Relaxed structures: P63/mmc Cd(10-10) on Pnnm In4Se3(010)

6 cells of Cd(10-10) on 2 of In4Se3(010), with [2-423] along [001]; the film is strained by +4.7% and −2.7% in the plane and −0.1% along its normal. The learned potential PET-MAD placed the film on the substrate, for up to three pairs of terminations. DFT then relaxed up to 6 Å on each side of the interface, with the rest of the substrate held and the rest of the film rigid, and the same atoms of each slab alone.

The interface (Cd60In48Se36), relaxed in r2SCAN+rVV10:
144
Lattice="-8.1703 0 0 -4.0851 -12.3722 0 0 0 51.2" pbc="T T F"
Se -8.173 -4.223 6.633
Se -4.088 -4.223 6.633
In -8.172 -1.355 7.001
In -4.087 -1.355 7.001
In -6.132 -4.483 8.263
In -2.047 -4.483 8.263
Se -6.128 -1.929 9.306
Se -2.043 -1.929 9.306
In -6.12 -5.865 10.675
In -2.035 -5.865 10.675
In -8.171 -1.938 11.135
In -4.086 -1.938 11.135
Se -10.204 -10.628 11.159
Se -6.119 -10.628 11.159
Se -8.165 -4.492 11.922
Se -4.08 -4.492 11.922
In -10.215 -8.221 12.208
In -6.13 -8.221 12.208
In -8.159 -11.85 12.456
In -4.074 -11.85 12.456
Se -8.17 -8.053 13.962
Se -4.085 -8.053 13.962
In -6.128 -4.882 14.318
In -2.043 -4.882 14.318
Se -6.128 -1.928 14.326
Se -2.043 -1.928 14.326
In -8.17 -10.593 14.924
In -4.085 -10.593 14.924
In -8.17 -1.779 15.997
In -4.085 -1.779 15.997
Se -10.213 -10.444 16.595
Se -6.128 -10.444 16.595
In -10.213 -7.49 16.603
In -6.128 -7.49 16.603
Se -8.17 -4.319 16.959
Se -4.085 -4.319 16.959
In -8.17 -0.316 18.351
In -4.085 -0.316 18.351
In -6.128 -4.196 18.716
In -2.043 -4.196 18.716
Se -8.17 -7.907 18.99
Se -4.085 -7.907 18.99
Se -6.128 -1.721 19.654
Se -2.043 -1.721 19.654
In -8.17 -10.382 19.927
In -4.085 -10.382 19.927
In -10.213 -6.502 20.293
In -6.128 -6.502 20.293
Se -10.213 -10.506 21.684
Se -6.128 -10.506 21.684
Se -8.17 -4.258 22.049
Se -4.085 -4.258 22.049
In -8.17 -1.304 22.041
In -4.085 -1.304 22.041
In -10.213 -7.965 22.646
In -6.128 -7.965 22.646
In -6.128 -4.407 23.719
In -2.043 -4.407 23.719
In -8.17 -11.068 24.325
In -4.085 -11.068 24.325
Se -8.17 -8.114 24.317
Se -4.085 -8.114 24.317
Se -6.128 -1.867 24.682
Se -2.043 -1.867 24.682
In -6.139 -5.654 26.204
In -2.044 -5.647 26.205
In -4.087 -2.055 26.412
In -8.17 -2.034 26.421
Se -10.21 -10.589 26.69
Se -6.132 -10.61 26.654
Se -8.171 -4.399 27.537
Se -4.095 -4.413 27.529
In -10.214 -8.062 27.577
In -6.178 -8.096 27.556
In -8.158 -12.026 27.854
In -4.088 -12.005 27.877
Se -8.196 -8.057 29.397
Se -4.11 -8.017 29.351
In -8.205 -10.627 30.227
In -4.054 -10.553 30.222
In -6.242 -5.595 30.688
In -10.389 -6.764 31.377
Se -6.113 -10.383 31.843
Se -10.207 -10.748 31.922
Cd -2.1 -4.378 33.196
Cd -8.008 -6.341 33.348
Cd -4.4 -2.445 33.285
Cd -5.771 -8.177 33.42
Cd -7.313 -3.479 33.508
Cd -6.759 -0.626 33.503
Cd -4.94 -5.293 33.709
Cd -1.472 -1.694 33.942
Cd -8.873 -9.225 34.088
Cd -4.984 -11.339 34.231
Cd -3.022 -7.52 34.179
Cd -7.941 -12.099 34.322
Cd -9.334 -5.486 35.923
Cd -10.817 -11.315 36.015
Cd -4.803 -9.225 36.043
Cd -7.107 -7.429 36.022
Cd -3.249 -3.425 36.004
Cd -5.559 -1.632 36.115
Cd -6.326 -4.529 36.489
Cd -8.382 -2.514 36.698
Cd -7.918 -10.402 36.761
Cd -10.138 -8.414 36.848
Cd -4.114 -6.328 36.81
Cd -2.089 -0.357 36.788
Cd -4.109 -10.563 38.569
Cd -6.152 -8.501 38.569
Cd -8.194 -6.439 38.569
Cd -2.067 -4.377 38.569
Cd -4.109 -2.315 38.569
Cd -6.152 -0.253 38.569
Cd -7.173 -11.594 39.429
Cd -9.216 -9.532 39.429
Cd -3.088 -7.47 39.429
Cd -5.13 -5.408 39.429
Cd -7.173 -3.346 39.429
Cd -1.045 -1.284 39.429
Cd -11.254 -11.596 41.272
Cd -5.127 -9.534 41.272
Cd -7.169 -7.472 41.272
Cd -9.212 -5.41 41.272
Cd -3.084 -3.348 41.272
Cd -5.127 -1.286 41.272
Cd -8.192 -10.567 41.967
Cd -10.234 -8.505 41.967
Cd -4.107 -6.443 41.967
Cd -6.149 -4.381 41.967
Cd -8.192 -2.319 41.967
Cd -2.064 -0.257 41.967
Cd -4.103 -10.573 44.05
Cd -6.146 -8.511 44.05
Cd -8.188 -6.449 44.05
Cd -2.061 -4.387 44.05
Cd -4.103 -2.325 44.05
Cd -6.146 -0.263 44.05
Cd -7.171 -11.612 44.62
Cd -9.213 -9.55 44.62
Cd -3.086 -7.488 44.62
Cd -5.128 -5.426 44.62
Cd -7.171 -3.364 44.62
Cd -1.043 -1.302 44.62

The strained slab of P63/mmc Cd(10-10) alone (Cd60), relaxed in r2SCAN+rVV10:
60
Lattice="-8.1703 0 0 -4.0851 -12.3722 0 0 0 25.6" pbc="T T F"
Cd -8.499 -6.781 7.243
Cd -2.573 -4.822 7.25
Cd -6.27 -8.749 7.302
Cd -4.816 -2.869 7.304
Cd -5.484 -5.8 7.44
Cd -7.733 -3.883 7.484
Cd -7.111 -0.987 7.485
Cd -5.227 -11.448 7.658
Cd -3.294 -7.755 7.689
Cd -8.122 -12.261 7.842
Cd -9.232 -9.619 7.787
Cd -1.832 -1.931 7.756
Cd -11.064 -11.473 9.729
Cd -5.071 -9.537 9.85
Cd -7.337 -7.63 9.886
Cd -9.467 -5.619 9.872
Cd -3.442 -3.636 9.912
Cd -5.565 -1.651 9.979
Cd -6.415 -4.586 10.437
Cd -4.297 -6.558 10.504
Cd -8.458 -2.51 10.49
Cd -2.163 -0.358 10.523
Cd -8.153 -10.601 10.568
Cd -10.323 -8.566 10.556
Cd -4.136 -10.573 12.382
Cd -6.178 -8.511 12.382
Cd -8.221 -6.449 12.382
Cd -2.093 -4.387 12.382
Cd -4.136 -2.325 12.382
Cd -6.178 -0.263 12.382
Cd -7.2 -11.604 13.242
Cd -9.242 -9.542 13.242
Cd -3.115 -7.48 13.242
Cd -5.157 -5.418 13.242
Cd -7.2 -3.356 13.242
Cd -1.072 -1.294 13.242
Cd -11.281 -11.606 15.085
Cd -5.153 -9.544 15.085
Cd -7.196 -7.482 15.085
Cd -9.238 -5.42 15.085
Cd -3.111 -3.358 15.085
Cd -5.153 -1.296 15.085
Cd -8.219 -10.577 15.78
Cd -10.261 -8.515 15.78
Cd -4.133 -6.453 15.78
Cd -6.176 -4.391 15.78
Cd -8.219 -2.329 15.78
Cd -2.091 -0.267 15.78
Cd -4.13 -10.583 17.863
Cd -6.173 -8.521 17.863
Cd -8.215 -6.459 17.863
Cd -2.087 -4.397 17.863
Cd -4.13 -2.335 17.863
Cd -6.173 -0.273 17.863
Cd -7.198 -11.622 18.432
Cd -9.24 -9.56 18.432
Cd -3.112 -7.498 18.432
Cd -5.155 -5.436 18.432
Cd -7.198 -3.373 18.432
Cd -1.07 -1.311 18.432
